Relaxed structures from a DFT study of these cases:
- bis(acetylacetonato)dicarbonylruthenium adsorbed on β-Si3N4(0001) with 6.0 OH and 6.0 NH per nm²
- the reaction O-H* + Ru(acac)2(CO)2 → O-Ru(acac)(CO)2* + Hacac (Ru(acac)2(CO)2 = bis(acetylacetonato)dicarbonylruthenium) on β-Si3N4(0001) with 6.0 OH and 6.0 NH per nm²
- the reaction Ru(acac)2(CO)2 → Ru(acac)2(CO)* + CO (Ru(acac)2(CO)2 = bis(acetylacetonato)dicarbonylruthenium) on β-Si3N4(0001) with 6.0 OH and 6.0 NH per nm²

They can include metastable forms and reference structures, such as a clean host or a free molecule. Learned potentials proposed many of the starting structures, and made any amorphous part.

A slab (C12H50N60O15RuSi45), relaxed in r2SCAN+rVV10 with the first 60 atoms held:
183
Lattice="13.1581 0 0 -6.5791 11.3953 0 0 0 30" pbc="T T F"
H 10.907 0.976 6
H 6.859 1.361 6
H 1.971 1.461 6
H 4.328 4.775 6
H 0.28 5.159 6
H 8.55 5.26 6
H -2.251 8.573 6
H 6.859 8.958 6
H 1.971 9.058 6
H 4.546 1.866 6.36
H -0.657 2.727 6.36
H 9.268 3.005 6.359
H -2.033 5.664 6.36
H 5.922 6.525 6.36
H 2.69 6.803 6.359
H 4.546 9.463 6.36
H -0.657 10.323 6.36
H -3.89 10.602 6.359
N 8.772 0 7.197
Si 10.487 0.212 7.197
Si 7.731 1.378 7.197
Si 1.52 2.207 7.197
N -0.203 2.392 7.197
N 4.609 2.426 7.197
N 8.752 2.779 7.197
N 2.193 3.798 7.197
Si 3.908 4.011 7.197
Si 1.152 5.177 7.197
Si 8.099 6.006 7.197
N -1.97 6.225 7.197
N 6.376 6.19 7.197
N 2.173 6.577 7.197
N -4.386 7.597 7.197
Si -2.672 7.809 7.197
Si 7.731 8.975 7.197
Si 1.52 9.804 7.197
N -0.203 9.989 7.197
N 4.609 10.023 7.197
N -4.406 10.375 7.197
N 4.386 0 8.649
N 10.985 1.02 8.649
N 1.97 1.372 8.649
N 6.782 1.406 8.649
Si 5.059 1.591 8.649
Si -1.152 2.42 8.649
Si 9.251 3.586 8.649
N -2.193 3.798 8.649
N 4.406 4.818 8.649
N 0.203 5.205 8.649
N 8.549 5.171 8.649
Si -1.52 5.39 8.649
Si 5.427 6.218 8.649
Si 2.672 7.384 8.649
N 4.386 7.597 8.649
N -2.173 8.617 8.649
N 1.97 8.969 8.649
N 6.782 9.003 8.649
Si 5.059 9.188 8.649
Si -1.152 10.017 8.649
Si -3.908 11.183 8.649
N 8.772 0 10.119
Si 10.492 0.197 10.097
Si 7.738 1.39 10.101
Si 1.506 2.21 10.097
N -0.22 2.397 10.097
N 4.617 2.409 10.102
N 8.764 2.79 10.097
N 2.194 3.799 10.12
Si 3.915 3.996 10.099
Si 1.163 5.19 10.097
Si 8.082 6.009 10.098
N -1.966 6.208 10.097
N 6.357 6.195 10.101
N 2.187 6.591 10.1
N -4.386 7.597 10.12
Si -2.666 7.797 10.1
Si 7.74 8.989 10.099
Si 1.503 9.806 10.099
N -0.222 9.992 10.102
N 4.615 10.005 10.101
N -4.394 10.389 10.101
N 10.999 0.991 11.548
N 1.94 1.378 11.55
N 0.221 5.23 11.547
N 8.517 5.172 11.549
N 6.803 1.43 11.558
Si 5.081 1.588 11.569
Si -1.168 2.405 11.555
Si 9.246 3.606 11.556
N -2.193 3.797 11.647
N 4.413 4.792 11.552
Si -1.5 5.382 11.555
Si 5.411 6.202 11.563
Si 2.664 7.407 11.563
N -2.162 8.588 11.556
N 1.942 8.976 11.552
N 6.802 9.023 11.553
Si 5.081 9.183 11.564
Si -1.166 10.002 11.568
Si -3.912 11.203 11.566
N 4.387 0.001 11.654
N 4.386 7.597 11.662
Si 10.475 0.219 13.016
Si 7.741 1.367 13.023
Si 1.528 2.223 13.011
N -0.176 2.431 12.961
N 4.568 2.446 12.97
N 8.774 2.737 12.964
Si 3.888 4.016 13.02
Si 1.151 5.164 13.014
Si 8.111 6.012 13.016
N -2.019 6.226 12.961
N 6.407 6.217 12.971
N 2.179 6.537 12.969
Si -2.687 7.805 13.02
Si 7.739 8.956 13.018
Si 1.533 9.82 13.019
N -0.168 10.02 12.972
N 4.573 10.038 12.972
N -4.397 10.329 12.969
N 8.779 0.002 13.144
N 2.188 3.803 13.149
N 8.77 7.59 13.146
H 9.546 2.645 13.624
H -0.482 3.147 13.619
H -2.485 5.603 13.621
H 2.951 6.441 13.629
H 6.105 6.937 13.627
H 4.102 9.417 13.631
H 4.157 1.817 13.658
H -3.643 10.281 13.654
H -0.5 10.701 13.655
H 11.865 1.406 14.209
H 8.447 4.223 14.229
H 5.267 5.201 14.227
H -0.569 5.771 14.224
H 1.867 8.041 14.25
H 1.814 0.453 14.28
O 10.952 1.085 14.318
O 2.012 1.401 14.326
O 4.348 4.897 14.318
O 0.165 5.139 14.315
O 8.624 5.175 14.322
O -2.229 8.619 14.349
O 6.759 8.919 14.328
H -1.331 8.978 14.294
O 2.062 8.989 14.322
H 6.036 9.564 14.252
O 6.814 1.349 14.358
H 6.087 1.987 14.353
O -2.17 11.349 15.044
H 0.45 3.304 16.014
C 4.175 0.309 16.118
H -0.905 2.216 16.464
C 0.041 2.649 16.784
H 4.946 5.223 16.925
H 7.452 8.719 17.036
H 12.766 0.054 17.069
C 1.052 1.604 17.15
C 0.643 0.272 17.294
O 2.228 2.047 17.337
H 6.53 4.533 17.253
O 4.89 2.608 17.473
H -0.146 3.277 17.659
C 5.583 4.816 17.715
Ru 3.844 0.878 17.827
C -5.176 10.616 17.821
C 7.337 9.268 17.976
H 6.271 9.353 18.185
O -3.955 10.658 18.186
C 4.909 3.597 18.275
C -1.226 11.336 18.4
H 5.752 5.58 18.47
O -0.302 10.755 18.748
H 7.835 8.707 18.764
C 4.369 3.643 19.566
O 3.374 1.483 19.745
H 4.506 4.566 20.111
C 3.662 2.628 20.22
H 2.082 2.749 21.635
C 3.168 2.862 21.618
H 3.437 3.845 21.997
H 3.577 2.093 22.275

A slab (H36N60O9Si45), relaxed in r2SCAN+rVV10 with the first 60 atoms held:
150
Lattice="13.1581 0 0 -6.5791 11.3953 0 0 0 30" pbc="T T F"
H 10.907 0.976 6
H 6.859 1.361 6
H 1.971 1.461 6
H 4.328 4.775 6
H 0.28 5.159 6
H 8.55 5.26 6
H -2.251 8.573 6
H 6.859 8.958 6
H 1.971 9.058 6
H 4.546 1.866 6.36
H -0.657 2.727 6.36
H 9.268 3.005 6.359
H -2.033 5.664 6.36
H 5.922 6.525 6.36
H 2.69 6.803 6.359
H 4.546 9.463 6.36
H -0.657 10.323 6.36
H -3.89 10.602 6.359
N 8.772 0 7.197
Si 10.487 0.212 7.197
Si 7.731 1.378 7.197
Si 1.52 2.207 7.197
N -0.203 2.392 7.197
N 4.609 2.426 7.197
N 8.752 2.779 7.197
N 2.193 3.798 7.197
Si 3.908 4.011 7.197
Si 1.152 5.177 7.197
Si 8.099 6.006 7.197
N -1.97 6.225 7.197
N 6.376 6.19 7.197
N 2.173 6.577 7.197
N -4.386 7.597 7.197
Si -2.672 7.809 7.197
Si 7.731 8.975 7.197
Si 1.52 9.804 7.197
N -0.203 9.989 7.197
N 4.609 10.023 7.197
N -4.406 10.375 7.197
N 4.386 0 8.649
N 10.985 1.02 8.649
N 1.97 1.372 8.649
N 6.782 1.406 8.649
Si 5.059 1.591 8.649
Si -1.152 2.42 8.649
Si 9.251 3.586 8.649
N -2.193 3.798 8.649
N 4.406 4.818 8.649
N 0.203 5.205 8.649
N 8.549 5.171 8.649
Si -1.52 5.39 8.649
Si 5.427 6.218 8.649
Si 2.672 7.384 8.649
N 4.386 7.597 8.649
N -2.173 8.617 8.649
N 1.97 8.969 8.649
N 6.782 9.003 8.649
Si 5.059 9.188 8.649
Si -1.152 10.017 8.649
Si -3.908 11.183 8.649
Si 10.497 0.2 10.101
Si 7.738 1.381 10.098
Si 1.502 2.209 10.101
N -0.224 2.399 10.101
N 4.617 2.413 10.1
N 8.755 2.791 10.102
N 2.19 3.798 10.116
Si 3.91 4 10.097
Si 1.161 5.189 10.097
Si 8.087 6.01 10.099
N -1.968 6.209 10.097
N 6.361 6.193 10.101
N 2.186 6.59 10.098
N -4.387 7.601 10.121
Si -2.667 7.797 10.095
Si 7.74 8.993 10.098
Si 1.508 9.805 10.096
N -0.218 9.988 10.096
N 4.616 10.007 10.099
N -4.392 10.392 10.102
N 2.199 11.392 10.118
N 6.795 1.371 11.546
N 4.39 4.815 11.54
N 0.219 5.233 11.548
N -2.164 8.593 11.545
N 1.947 8.969 11.546
N 10.996 0.998 11.552
N 1.944 1.38 11.553
Si 5.078 1.591 11.565
Si -1.165 2.41 11.569
Si 9.237 3.598 11.568
N 8.54 5.186 11.557
Si -1.501 5.385 11.557
Si 5.41 6.202 11.56
Si 2.67 7.399 11.561
N 6.8 9.03 11.55
Si 5.078 9.19 11.565
Si -1.164 10.004 11.555
Si -3.911 11.21 11.566
N 10.96 3.802 11.662
N 4.39 7.601 11.664
N -2.191 11.393 11.658
N 4.596 2.483 12.928
N 8.706 2.73 12.934
Si 10.471 0.237 13.025
Si 7.727 1.352 13.002
Si 1.55 2.22 13.028
N -0.16 2.427 12.965
Si 3.893 4.021 13.012
Si 1.153 5.161 13.014
Si 8.114 6.023 13.003
N -2.012 6.248 12.962
N 6.414 6.219 12.968
N 2.179 6.539 12.972
Si -2.689 7.825 13.008
Si 7.73 8.97 13.014
Si 1.54 9.807 13.009
N -0.168 9.998 12.965
N 4.569 10.048 12.969
N -4.401 10.339 12.971
N 2.194 3.808 13.145
N -4.389 7.608 13.152
N 2.196 11.387 13.151
H -0.475 3.125 13.638
H -2.473 5.613 13.612
H 2.956 6.431 13.624
H 6.098 6.934 13.622
H 4.101 9.427 13.628
H -3.639 10.267 13.644
H -0.483 10.723 13.608
H 4.628 1.963 13.796
H 9.169 3.004 13.791
H -0.557 5.778 14.22
H 1.877 8.025 14.231
H -1.303 8.988 14.223
H 6.017 9.556 14.241
H 1.83 0.45 14.275
O 10.941 1.064 14.347
O 6.711 1.3 14.305
O 2.021 1.396 14.35
H 11.852 1.388 14.268
O 4.346 4.89 14.32
O 0.169 5.141 14.318
H 5.277 5.152 14.26
O 8.655 5.161 14.305
O -2.219 8.677 14.321
O 6.751 8.924 14.323
O 2.049 8.978 14.322
H 7.139 0.982 15.105
H 8.651 5.668 15.122

A slab (C7H42N60O13RuSi45), relaxed in r2SCAN+rVV10 with the first 60 atoms held:
168
Lattice="13.1581 0 0 -6.5791 11.3953 0 0 0 30" pbc="T T F"
H 10.907 0.976 6
H 6.859 1.361 6
H 1.971 1.461 6
H 4.328 4.775 6
H 0.28 5.159 6
H 8.55 5.26 6
H -2.251 8.573 6
H 6.859 8.958 6
H 1.971 9.058 6
H 4.546 1.866 6.36
H -0.657 2.727 6.36
H 9.268 3.005 6.359
H -2.033 5.664 6.36
H 5.922 6.525 6.36
H 2.69 6.803 6.359
H 4.546 9.463 6.36
H -0.657 10.323 6.36
H -3.89 10.602 6.359
N 8.772 0 7.197
Si 10.487 0.212 7.197
Si 7.731 1.378 7.197
Si 1.52 2.207 7.197
N -0.203 2.392 7.197
N 4.609 2.426 7.197
N 8.752 2.779 7.197
N 2.193 3.798 7.197
Si 3.908 4.011 7.197
Si 1.152 5.177 7.197
Si 8.099 6.006 7.197
N -1.97 6.225 7.197
N 6.376 6.19 7.197
N 2.173 6.577 7.197
N -4.386 7.597 7.197
Si -2.672 7.809 7.197
Si 7.731 8.975 7.197
Si 1.52 9.804 7.197
N -0.203 9.989 7.197
N 4.609 10.023 7.197
N -4.406 10.375 7.197
N 4.386 0 8.649
N 10.985 1.02 8.649
N 1.97 1.372 8.649
N 6.782 1.406 8.649
Si 5.059 1.591 8.649
Si -1.152 2.42 8.649
Si 9.251 3.586 8.649
N -2.193 3.798 8.649
N 4.406 4.818 8.649
N 0.203 5.205 8.649
N 8.549 5.171 8.649
Si -1.52 5.39 8.649
Si 5.427 6.218 8.649
Si 2.672 7.384 8.649
N 4.386 7.597 8.649
N -2.173 8.617 8.649
N 1.97 8.969 8.649
N 6.782 9.003 8.649
Si 5.059 9.188 8.649
Si -1.152 10.017 8.649
Si -3.908 11.183 8.649
N 8.771 0 10.122
Si 10.492 0.2 10.1
Si 7.739 1.39 10.098
Si 1.509 2.212 10.101
N -0.219 2.395 10.099
N 4.617 2.413 10.098
N 8.769 2.788 10.099
N 2.194 3.804 10.119
Si 3.913 3.998 10.098
Si 1.16 5.191 10.096
Si 8.085 6.006 10.099
N -1.968 6.205 10.099
N 6.358 6.192 10.1
N 2.185 6.592 10.099
N -4.383 7.593 10.121
Si -2.664 7.796 10.102
Si 7.74 8.982 10.096
Si 1.501 9.806 10.098
N -0.223 9.994 10.103
N 4.613 10.006 10.101
N -4.397 10.386 10.097
N 1.967 1.393 11.545
N 0.218 5.231 11.546
N 6.792 8.984 11.54
N 10.995 0.994 11.555
N 6.8 1.433 11.55
Si 5.076 1.588 11.56
Si -1.151 2.398 11.569
Si 9.251 3.598 11.561
N 4.416 4.794 11.551
N 8.519 5.165 11.55
Si -1.504 5.384 11.562
Si 5.413 6.205 11.561
Si 2.662 7.405 11.561
N -2.161 8.589 11.555
N 1.94 8.974 11.551
Si 5.081 9.18 11.56
Si -1.172 10.005 11.568
Si -3.92 11.205 11.56
N 4.385 0.005 11.655
N -2.186 3.792 11.67
N 4.382 7.596 11.665
N -4.429 10.307 12.908
Si 10.476 0.22 13.021
Si 7.73 1.357 13.016
Si 1.557 2.191 13.038
N -0.147 2.401 12.963
N 4.571 2.444 12.973
N 8.766 2.727 12.97
Si 3.888 4.019 13.016
Si 1.15 5.156 13.009
Si 8.113 6.004 13.018
N -2.023 6.242 12.967
N 6.406 6.212 12.976
N 2.179 6.533 12.969
Si -2.698 7.832 13.027
Si 7.732 8.948 13.006
Si 1.531 9.816 13.018
N -0.171 10.02 12.973
N 4.576 10.038 12.973
N 8.775 -0.001 13.149
N 2.192 3.804 13.159
N 8.764 7.581 13.155
H 4.052 1.818 13.594
H 9.545 2.622 13.62
H -2.507 5.62 13.613
H 2.962 6.428 13.614
H 6.117 6.949 13.62
H 4.099 9.416 13.626
H -0.485 10.721 13.644
H -0.478 3.066 13.657
H -3.999 10.624 13.767
H -0.6 5.778 14.138
H 5.995 1.951 14.196
H 8.45 4.203 14.201
H 5.279 5.224 14.182
H 1.876 8.02 14.202
H 6.022 9.566 14.205
O 10.905 1.076 14.346
O 2.15 1.329 14.258
O 6.744 1.339 14.317
O 4.37 4.895 14.315
O 0.145 5.166 14.298
O 8.627 5.154 14.317
O 6.757 8.938 14.321
H -1.315 8.979 14.278
O 2.054 8.97 14.315
H 11.842 1.312 14.407
O -2.222 8.645 14.355
H -1.889 3.513 15.583
O 0.218 2.15 16.037
Ru 2.011 1.177 16.249
C 3.618 0.22 16.373
O -1.967 11.057 16.46
C -0.029 3.273 16.593
C -1.461 3.704 16.568
H 3.822 5.277 16.686
O 2.948 2.827 16.83
H -1.581 4.753 16.825
C 2.313 3.892 17.175
C 0.937 4.094 17.187
H 11.133 3.09 17.276
C 3.243 4.997 17.569
H 0.597 5.051 17.554
H 2.7 5.863 17.94
C 1.605 0.722 18.005
H 3.945 4.641 18.323
O 1.313 0.412 19.071

A slab (C7H42N60O13RuSi45), relaxed in r2SCAN+rVV10 with the first 60 atoms held:
168
Lattice="13.1581 0 0 -6.5791 11.3953 0 0 0 30" pbc="T T F"
H 10.907 0.976 6
H 6.859 1.361 6
H 1.971 1.461 6
H 4.328 4.775 6
H 0.28 5.159 6
H 8.55 5.26 6
H -2.251 8.573 6
H 6.859 8.958 6
H 1.971 9.058 6
H 4.546 1.866 6.36
H -0.657 2.727 6.36
H 9.268 3.005 6.359
H -2.033 5.664 6.36
H 5.922 6.525 6.36
H 2.69 6.803 6.359
H 4.546 9.463 6.36
H -0.657 10.323 6.36
H -3.89 10.602 6.359
N 8.772 0 7.197
Si 10.487 0.212 7.197
Si 7.731 1.378 7.197
Si 1.52 2.207 7.197
N -0.203 2.392 7.197
N 4.609 2.426 7.197
N 8.752 2.779 7.197
N 2.193 3.798 7.197
Si 3.908 4.011 7.197
Si 1.152 5.177 7.197
Si 8.099 6.006 7.197
N -1.97 6.225 7.197
N 6.376 6.19 7.197
N 2.173 6.577 7.197
N -4.386 7.597 7.197
Si -2.672 7.809 7.197
Si 7.731 8.975 7.197
Si 1.52 9.804 7.197
N -0.203 9.989 7.197
N 4.609 10.023 7.197
N -4.406 10.375 7.197
N 4.386 0 8.649
N 10.985 1.02 8.649
N 1.97 1.372 8.649
N 6.782 1.406 8.649
Si 5.059 1.591 8.649
Si -1.152 2.42 8.649
Si 9.251 3.586 8.649
N -2.193 3.798 8.649
N 4.406 4.818 8.649
N 0.203 5.205 8.649
N 8.549 5.171 8.649
Si -1.52 5.39 8.649
Si 5.427 6.218 8.649
Si 2.672 7.384 8.649
N 4.386 7.597 8.649
N -2.173 8.617 8.649
N 1.97 8.969 8.649
N 6.782 9.003 8.649
Si 5.059 9.188 8.649
Si -1.152 10.017 8.649
Si -3.908 11.183 8.649
N 8.769 -0.001 10.118
Si 10.489 0.198 10.097
Si 7.738 1.391 10.098
Si 1.507 2.211 10.103
N -0.218 2.396 10.095
N 4.619 2.416 10.095
N 8.765 2.791 10.099
N 2.192 3.805 10.149
Si 3.914 3.998 10.098
Si 1.158 5.194 10.103
Si 8.084 6.007 10.098
N -1.958 6.209 10.1
N 6.356 6.184 10.099
N 2.185 6.591 10.097
N -4.383 7.593 10.115
Si -2.663 7.798 10.103
Si 7.741 8.983 10.098
Si 1.5 9.806 10.097
N -0.224 9.994 10.101
N 4.615 10.007 10.099
N -4.395 10.389 10.104
N 10.988 0.998 11.546
N 8.518 5.172 11.55
N 1.941 8.971 11.548
N 6.799 8.981 11.54
N 1.977 1.402 11.55
N 6.799 1.435 11.551
Si 5.077 1.593 11.56
Si -1.165 2.404 11.555
Si 9.242 3.603 11.562
N 4.399 4.798 11.553
N 0.225 5.227 11.562
Si -1.505 5.384 11.564
Si 5.413 6.208 11.56
Si 2.671 7.407 11.554
N -2.168 8.6 11.554
Si 5.09 9.182 11.557
Si -1.171 10.01 11.567
Si -3.917 11.205 11.571
N 4.388 0.011 11.653
N 10.962 3.797 11.659
N 4.387 7.599 11.654
N -0.152 2.42 12.926
N -4.46 10.358 12.939
Si 10.481 0.216 13.01
Si 7.734 1.351 13.014
Si 1.528 2.154 13.044
N 4.548 2.453 12.96
N 8.757 2.732 12.973
Si 3.89 4.033 13.025
Si 1.137 5.189 13.041
Si 8.118 6.024 13.012
N -2.034 6.247 12.957
N 6.411 6.225 12.97
N 2.21 6.522 12.954
Si -2.696 7.843 13.031
Si 7.733 8.973 13.018
Si 1.536 9.813 13.014
N -0.166 10.02 12.967
N 4.58 10.039 12.962
N 8.767 7.603 13.145
N 2.202 11.391 13.137
N 2.174 3.803 13.345
H 4.067 1.808 13.59
H 9.534 2.634 13.627
H -2.506 5.626 13.614
H 2.984 6.433 13.612
H 6.124 6.97 13.607
H 4.13 9.418 13.633
H -0.482 10.717 13.642
H -0.507 2.978 13.698
H -4.223 10.819 13.816
H 5.307 5.273 14.132
H -0.62 5.898 14.105
H 8.435 4.228 14.209
H 1.881 8.016 14.206
O 10.916 1.066 14.336
O 6.775 1.283 14.33
O 2.05 1.373 14.348
O 4.397 4.947 14.28
O 8.631 5.175 14.312
O 0.137 5.312 14.312
O 6.756 8.916 14.327
H -1.286 8.97 14.26
O 2.051 8.967 14.315
H 6.056 9.584 14.279
H 11.852 1.3 14.409
H 6.08 1.953 14.358
O -2.189 8.63 14.358
H 10.612 3.81 15.637
O 0.049 2.915 15.732
Ru 2.152 2.94 15.72
C 3.987 2.878 15.953
O 5.09 2.794 16.26
H 10.842 2.294 16.498
C 11.043 3.363 16.54
C -0.641 3.63 16.543
O 2.132 4.741 16.677
H 1.407 7.322 17.093
C 2.046 1.914 17.218
C -0.157 4.664 17.344
C 1.118 5.232 17.272
H 10.549 3.813 17.397
H -0.885 5.185 17.948
C 1.365 6.575 17.891
O 1.976 1.249 18.148
H 2.332 6.583 18.393
H 0.576 6.856 18.584

A slab (C11H50N60O14RuSi45), relaxed in r2SCAN+rVV10 with the first 60 atoms held:
181
Lattice="13.1581 0 0 -6.5791 11.3953 0 0 0 30" pbc="T T F"
H 10.907 0.976 6
H 6.859 1.361 6
H 1.971 1.461 6
H 4.328 4.775 6
H 0.28 5.159 6
H 8.55 5.26 6
H -2.251 8.573 6
H 6.859 8.958 6
H 1.971 9.058 6
H 4.546 1.866 6.36
H -0.657 2.727 6.36
H 9.268 3.005 6.359
H -2.033 5.664 6.36
H 5.922 6.525 6.36
H 2.69 6.803 6.359
H 4.546 9.463 6.36
H -0.657 10.323 6.36
H -3.89 10.602 6.359
N 8.772 0 7.197
Si 10.487 0.212 7.197
Si 7.731 1.378 7.197
Si 1.52 2.207 7.197
N -0.203 2.392 7.197
N 4.609 2.426 7.197
N 8.752 2.779 7.197
N 2.193 3.798 7.197
Si 3.908 4.011 7.197
Si 1.152 5.177 7.197
Si 8.099 6.006 7.197
N -1.97 6.225 7.197
N 6.376 6.19 7.197
N 2.173 6.577 7.197
N -4.386 7.597 7.197
Si -2.672 7.809 7.197
Si 7.731 8.975 7.197
Si 1.52 9.804 7.197
N -0.203 9.989 7.197
N 4.609 10.023 7.197
N -4.406 10.375 7.197
N 4.386 0 8.649
N 10.985 1.02 8.649
N 1.97 1.372 8.649
N 6.782 1.406 8.649
Si 5.059 1.591 8.649
Si -1.152 2.42 8.649
Si 9.251 3.586 8.649
N -2.193 3.798 8.649
N 4.406 4.818 8.649
N 0.203 5.205 8.649
N 8.549 5.171 8.649
Si -1.52 5.39 8.649
Si 5.427 6.218 8.649
Si 2.672 7.384 8.649
N 4.386 7.597 8.649
N -2.173 8.617 8.649
N 1.97 8.969 8.649
N 6.782 9.003 8.649
Si 5.059 9.188 8.649
Si -1.152 10.017 8.649
Si -3.908 11.183 8.649
N 8.772 0.004 10.123
Si 10.491 0.198 10.089
Si 7.736 1.393 10.098
Si 1.514 2.211 10.104
N -0.215 2.397 10.098
N 4.611 2.407 10.099
N 8.764 2.791 10.101
N 2.196 3.8 10.111
Si 3.914 3.997 10.1
Si 1.158 5.185 10.097
Si 8.08 6.008 10.099
N -1.965 6.208 10.098
N 6.354 6.191 10.102
N 2.176 6.594 10.104
N -4.383 7.594 10.116
Si -2.664 7.796 10.101
Si 7.743 8.983 10.09
Si 1.505 9.808 10.105
N -0.221 9.992 10.105
N 4.612 10.008 10.094
N -4.397 10.39 10.1
N 11.001 1.002 11.535
N 6.795 1.431 11.549
Si -1.169 2.423 11.544
N 0.209 5.183 11.537
N 6.793 8.989 11.525
Si 5.08 9.17 11.545
N 1.945 1.384 11.566
Si 5.068 1.583 11.563
Si 9.236 3.608 11.565
N 4.412 4.79 11.554
N 8.514 5.172 11.551
Si -1.503 5.391 11.563
Si 5.406 6.201 11.567
Si 2.653 7.406 11.572
N -2.165 8.59 11.554
N 1.962 8.995 11.564
Si -1.166 9.998 11.573
Si -3.925 11.197 11.571
N 10.956 3.803 11.66
N 4.378 7.594 11.657
N -2.197 11.391 11.669
N 2.108 6.551 12.938
N 4.573 10.041 12.943
N -4.45 10.317 12.931
Si 10.465 0.208 12.974
Si 7.723 1.367 13.017
Si 1.521 2.21 13.036
N -0.198 2.426 12.991
N 4.54 2.441 12.966
N 8.747 2.74 12.973
Si 3.869 4.032 13.024
Si 1.143 5.165 13.008
Si 8.108 6.007 13.022
N -2.013 6.249 12.962
N 6.402 6.206 12.975
Si -2.697 7.824 13.024
Si 7.725 8.939 12.989
Si 1.546 9.816 13.033
N -0.157 10.006 12.979
N 2.174 3.796 13.119
N 8.765 7.584 13.143
N 8.778 0.018 13.16
H 4.096 1.814 13.635
H -0.448 3.224 13.585
H -2.435 5.627 13.65
H 6.098 6.923 13.633
H 4.148 9.41 13.619
H -0.48 10.707 13.646
H 9.494 2.676 13.663
H 2.492 6.885 13.815
H -3.925 10.528 13.772
H 11.942 1.532 13.891
O 11.072 1.122 14.206
H 5.97 1.949 14.164
H 5.267 5.18 14.234
O 6.703 1.319 14.289
H 8.426 4.238 14.283
O 4.361 4.846 14.346
O 0.182 5.078 14.323
O 8.622 5.186 14.337
H -0.509 5.753 14.35
O -2.233 8.659 14.347
H -1.308 8.943 14.287
O 6.734 8.873 14.285
O 2.095 8.998 14.345
H 6.054 9.562 14.264
O 1.999 1.386 14.359
H 1.325 1.023 14.962
H 2.482 9.557 15.047
H 3.876 7.576 15.948
H -4.525 9.517 16.142
O -0.046 0.268 16.221
O 3.922 10.352 16.172
Ru 11.158 0.981 16.333
O 9.197 1.51 16.346
C -1.531 2.72 16.547
H 7.108 2.996 16.685
O -1.297 3.84 16.727
C 4.616 9.42 16.73
C 6.849 10.535 16.733
H -4.263 11.176 16.737
H 6.549 1.34 16.78
C 3.915 8.104 16.907
C -4.84 10.264 16.876
C 5.953 9.521 17.104
H 2.885 8.265 17.227
C 7.134 2.097 17.303
C 8.552 1.621 17.44
H 6.399 8.636 17.539
H 4.43 7.461 17.617
H -4.627 9.847 17.861
O 11.288 0.648 18.304
H 6.682 2.306 18.27
C 9.037 1.328 18.723
C 10.301 0.85 19.083
H 8.336 1.465 19.535
C 10.589 0.525 20.521
H 4.318 10.876 20.597
H 11.427 1.132 20.866
H 9.729 0.696 21.164
